Relaxed structures from a DFT study of MoOCl4 adsorbed on amorphous HfO2 with 6.7 OH per nm²

They can include metastable forms and reference structures, such as a clean host or a free molecule. Learned potentials proposed many of the starting structures, and made any amorphous part.

A slab (Cl4H14Hf28MoO64), relaxed in r2SCAN+rVV10 with the first 49 atoms held:
111
Lattice="11.0452 0 0 -0.3012 10.8186 0 0 0 34" pbc="T T F"
H 3.936 6.808 5
O 4.146 7.473 5.655
H 0.503 1.544 6.021
H 2.618 3.776 6.006
O 1.034 0.885 6.479
O 1.971 3.436 6.627
H 6.892 8.544 6.691
O 1.544 9.102 6.869
O 9.528 8.735 7.066
Hf 3.057 7.979 7.209
H 4.377 10.627 7.22
O 2.018 6.307 7.3
O 4.565 9.685 7.311
O 6.901 8.257 7.61
Hf -0.088 9.996 7.559
O 10.165 4.413 7.75
Hf 2.333 1.742 7.914
O 4.261 1.958 7.916
Hf 1.026 4.792 7.981
H 6.879 6.044 7.958
O 9.872 0.572 8.287
O 6.962 5.309 8.578
O 7.571 2.533 8.751
Hf 8.725 8.243 8.782
O 1.72 0.124 8.932
Hf 5.617 9.168 9.042
O 1.548 3.061 9.13
Hf 8.717 4.309 9.109
O 3.958 7.954 9.117
Hf 5.618 2.347 9.356
O 9.403 6.454 9.389
O 10.53 9.066 9.431
O 5.564 0.263 9.567
Hf 8.797 1.012 9.78
O 7.66 9.826 9.836
O 0.983 5.385 9.872
O 5.046 4.194 9.951
O 6.887 7.56 9.973
O 9.74 2.813 10.215
Hf 6.206 5.764 10.69
O 1.466 8.172 10.661
Hf 0.733 10.249 10.7
Hf -0.152 6.857 10.828
Hf 0.517 3.438 10.92
O 7.726 4.499 10.956
O 4.279 2.079 11.061
O 6.846 1.814 11.203
Hf 3.387 7.977 11.179
O 5.192 9.052 11.168
O 9.977 0.182 11.238
O 1.007 1.496 11.35
O 4.18 6.133 11.35
O 10.28 5.051 11.594
O 2.789 10.183 11.568
Hf 5.197 0.309 11.665
Hf 4.021 3.954 11.793
O 9.408 8.117 11.828
Hf 7.386 8.711 11.767
O 2.05 4.05 12.14
O 6.799 6.872 12.437
Hf 7.443 3.134 12.6
O 5.784 4.345 12.606
O 6.719 10.455 12.582
O 0.442 9.906 12.726
O 0.408 6.853 12.92
Hf 10.752 1.07 12.97
O -0.078 3.158 13.173
O 8.818 1.749 13.295
O 2.997 8.106 13.26
O 4.451 0.079 13.552
Hf 10.26 5.14 13.579
O 3.816 2.794 13.687
Hf 2.24 10.081 13.747
O 8.286 4.726 13.804
H 5.685 5.097 13.814
Hf 10.15 8.618 13.777
O 7.888 8.692 13.925
O 6.43 1.861 13.971
O 1.513 1.248 14.08
Hf 1.85 3.329 14.066
O 3.21 5.243 14.133
Hf 7.887 0.204 14.286
Hf 7.522 6.647 14.313
O 9.587 10.527 14.294
Hf 1.891 6.827 14.386
O 9.535 6.821 14.617
O 5.782 5.592 14.732
O 0.779 4.988 14.831
Hf 4.697 1.543 14.927
O 0.975 8.639 14.866
O 3.33 0.012 15.679
O 6.308 0.016 15.801
Hf 4.231 4.951 15.852
O 2.81 3.279 16.05
O 5.364 3.2 16.15
H 6.333 3.244 16.187
O 2.909 6.604 16.239
H 2.688 0.12 16.387
O 7.125 7.046 16.372
Cl 8.236 1.908 16.552
H 7.516 7.857 16.787
H 2.293 3.141 16.85
H 6.337 6.683 16.887
H 3.003 7.16 17.017
Cl 8.46 9.568 16.974
O 5.116 5.814 17.487
Mo 6.658 0.176 17.599
O 5.375 1.187 17.979
H 5.566 5.252 18.125
Cl 5.438 9.051 18.36
Cl 7.897 0.664 19.481

A slab (Cl4H14Hf28MoO64), relaxed in r2SCAN+rVV10 with the first 49 atoms held:
111
Lattice="11.0452 0 0 -0.3012 10.8186 0 0 0 34" pbc="T T F"
H 3.936 6.808 5
O 4.146 7.473 5.655
H 0.503 1.544 6.021
H 2.618 3.776 6.006
O 1.034 0.885 6.479
O 1.971 3.436 6.627
H 6.892 8.544 6.691
O 1.544 9.102 6.869
O 9.528 8.735 7.066
Hf 3.057 7.979 7.209
H 4.377 10.627 7.22
O 2.018 6.307 7.3
O 4.565 9.685 7.311
O 6.901 8.257 7.61
Hf -0.088 9.996 7.559
O 10.165 4.413 7.75
Hf 2.333 1.742 7.914
O 4.261 1.958 7.916
Hf 1.026 4.792 7.981
H 6.879 6.044 7.958
O 9.872 0.572 8.287
O 6.962 5.309 8.578
O 7.571 2.533 8.751
Hf 8.725 8.243 8.782
O 1.72 0.124 8.932
Hf 5.617 9.168 9.042
O 1.548 3.061 9.13
Hf 8.717 4.309 9.109
O 3.958 7.954 9.117
Hf 5.618 2.347 9.356
O 9.403 6.454 9.389
O 10.53 9.066 9.431
O 5.564 0.263 9.567
Hf 8.797 1.012 9.78
O 7.66 9.826 9.836
O 0.983 5.385 9.872
O 5.046 4.194 9.951
O 6.887 7.56 9.973
O 9.74 2.813 10.215
Hf 6.206 5.764 10.69
O 1.466 8.172 10.661
Hf 0.733 10.249 10.7
Hf -0.152 6.857 10.828
Hf 0.517 3.438 10.92
O 7.726 4.499 10.956
O 4.279 2.079 11.061
O 6.846 1.814 11.203
Hf 3.387 7.977 11.179
O 5.192 9.052 11.168
O 9.937 0.172 11.266
O 0.971 1.474 11.337
O 4.169 6.114 11.333
O 2.794 10.176 11.542
Hf 5.167 0.303 11.648
O 10.286 5.038 11.572
Hf 4.027 3.997 11.772
O 9.399 8.107 11.812
Hf 7.377 8.697 11.764
O 2.083 3.893 12.17
O 6.757 6.868 12.446
Hf 7.459 3.098 12.622
O 5.775 4.276 12.611
O 6.682 10.443 12.564
O 0.441 9.906 12.724
O 0.423 6.852 12.887
Hf 10.746 1.053 12.982
O 10.946 3.142 13.186
O 3.016 8.131 13.249
O 8.822 1.703 13.345
O 4.384 0.214 13.516
Hf 10.25 5.132 13.55
O 8.285 4.696 13.795
Hf 10.158 8.605 13.764
Hf 2.239 10.099 13.753
H 5.724 4.992 13.871
O 7.883 8.701 13.906
O 6.495 1.878 14.037
O 3.212 5.277 14.011
O 1.532 1.237 14.068
Hf 1.831 3.304 14.147
O 3.876 2.946 14.233
Hf 7.877 0.1 14.254
Hf 7.502 6.597 14.329
Hf 1.901 6.827 14.36
O 9.604 10.495 14.358
O 9.52 6.806 14.54
O 0.757 5.026 14.79
O 5.819 5.441 14.798
O 0.982 8.631 14.849
Hf 4.873 1.392 15.079
Hf 4.14 4.734 15.733
O 3.085 10.728 15.686
O 6.417 0.075 15.759
O 2.375 3.584 16.218
O 2.919 6.469 16.194
O 7.372 7.11 16.299
H 5.953 10.161 16.39
O 5.084 2.955 16.53
H 2.558 10.673 16.489
H 1.685 4.079 16.674
O 8.212 9.578 16.76
H 2.864 6.952 17.023
H 5.661 2.978 17.298
O 4.989 5.613 17.523
H 4.959 6.599 17.558
Mo 7.973 8.144 17.638
Cl 10.165 7.484 17.653
Cl 5.452 8.65 17.796
H 5.879 5.462 17.984
Cl 7.47 5.951 18.963
Cl 7.997 9.091 19.742

A slab (Cl4H14Hf28MoO64), relaxed in r2SCAN+rVV10 with the first 49 atoms held:
111
Lattice="11.0452 0 0 -0.3012 10.8186 0 0 0 34" pbc="T T F"
H 3.936 6.808 5
O 4.146 7.473 5.655
H 0.503 1.544 6.021
H 2.618 3.776 6.006
O 1.034 0.885 6.479
O 1.971 3.436 6.627
H 6.892 8.544 6.691
O 1.544 9.102 6.869
O 9.528 8.735 7.066
Hf 3.057 7.979 7.209
H 4.377 10.627 7.22
O 2.018 6.307 7.3
O 4.565 9.685 7.311
O 6.901 8.257 7.61
Hf -0.088 9.996 7.559
O 10.165 4.413 7.75
Hf 2.333 1.742 7.914
O 4.261 1.958 7.916
Hf 1.026 4.792 7.981
H 6.879 6.044 7.958
O 9.872 0.572 8.287
O 6.962 5.309 8.578
O 7.571 2.533 8.751
Hf 8.725 8.243 8.782
O 1.72 0.124 8.932
Hf 5.617 9.168 9.042
O 1.548 3.061 9.13
Hf 8.717 4.309 9.109
O 3.958 7.954 9.117
Hf 5.618 2.347 9.356
O 9.403 6.454 9.389
O 10.53 9.066 9.431
O 5.564 0.263 9.567
Hf 8.797 1.012 9.78
O 7.66 9.826 9.836
O 0.983 5.385 9.872
O 5.046 4.194 9.951
O 6.887 7.56 9.973
O 9.74 2.813 10.215
Hf 6.206 5.764 10.69
O 1.466 8.172 10.661
Hf 0.733 10.249 10.7
Hf -0.152 6.857 10.828
Hf 0.517 3.438 10.92
O 7.726 4.499 10.956
O 4.279 2.079 11.061
O 6.846 1.814 11.203
Hf 3.387 7.977 11.179
O 5.192 9.052 11.168
O 9.959 0.184 11.264
O 0.996 1.495 11.36
O 4.183 6.142 11.361
O 10.287 5.048 11.606
O 2.785 10.191 11.571
Hf 5.142 0.309 11.655
Hf 7.385 8.707 11.746
Hf 4.038 3.943 11.809
O 9.407 8.113 11.825
O 2.059 4.089 12.149
O 6.803 6.872 12.432
O 6.701 10.467 12.499
Hf 7.428 3.162 12.593
O 5.791 4.379 12.619
O 0.434 9.911 12.735
O 0.413 6.856 12.931
Hf 10.752 1.065 12.997
O -0.051 3.152 13.193
O 8.826 1.775 13.323
O 3.008 8.099 13.252
O 4.457 0.103 13.561
O 3.83 2.743 13.593
Hf 10.294 5.149 13.595
O 8.302 4.745 13.822
Hf 10.159 8.622 13.769
Hf 2.252 10.1 13.769
O 7.866 8.711 13.906
O 6.461 1.922 13.988
H 5.58 5.227 14.024
O 1.523 1.208 14.081
Hf 1.9 3.31 14.068
Hf 7.815 0.207 14.171
O 3.244 5.157 14.308
Hf 7.514 6.638 14.292
Hf 1.943 6.828 14.407
O 9.545 10.52 14.372
O 9.529 6.841 14.633
O 0.811 4.986 14.842
O 5.765 5.693 14.897
O 0.976 8.629 14.865
Hf 4.714 1.584 14.966
O 6.422 0.189 15.743
O 3.093 10.8 15.696
O 2.966 3.004 15.94
Hf 4.141 4.965 16.097
O 5.416 3.241 16.192
H 6.367 3.392 16.189
O 3.026 6.807 16.184
H 5.889 10.244 16.283
H 2.795 0.032 16.448
O 7.281 7.275 16.381
H 2.586 2.867 16.818
H 6.542 6.8 16.9
H 3.03 7.334 17.004
H 8.015 7.472 16.97
O 5.414 6.009 17.477
Cl 3.035 4.614 18.367
Cl 3.825 8.03 18.904
Mo 5.312 6.172 19.301
Cl 6.24 4.079 19.607
O 6.651 7.106 19.636
Cl 4.234 5.974 21.314
